Relaxed surfaces of CoFe2B2 (Cmmm)

Miller indices refer to the conventional cell with roughly a = 2.9 Å, b = 10.3 Å, c = 2.9 Å. A slab's termination, or an adsorbate's site, needn't be the most stable one. Unless it was free, the lattice is the bulk crystal's, which may come from another functional.

A (010) slab (4 B, 2 Co and 4 Fe atoms, net moment 12.7 μB), relaxed in r2SCAN with the first 4 atoms held:
10
Lattice="2.9096 0 0 0 2.9058 0 0 0 23.174" pbc="T T F"
Fe 1.455 1.453 9.366
Co 0 0 10.847
Fe 1.455 1.453 12.327
B 0 0 12.978
Fe 1.455 0 7.238
B 0 1.453 7.589
B 0 0 8.677
B 0 1.453 13.928
Fe 1.455 0 14.705
Co 0 1.453 16.018
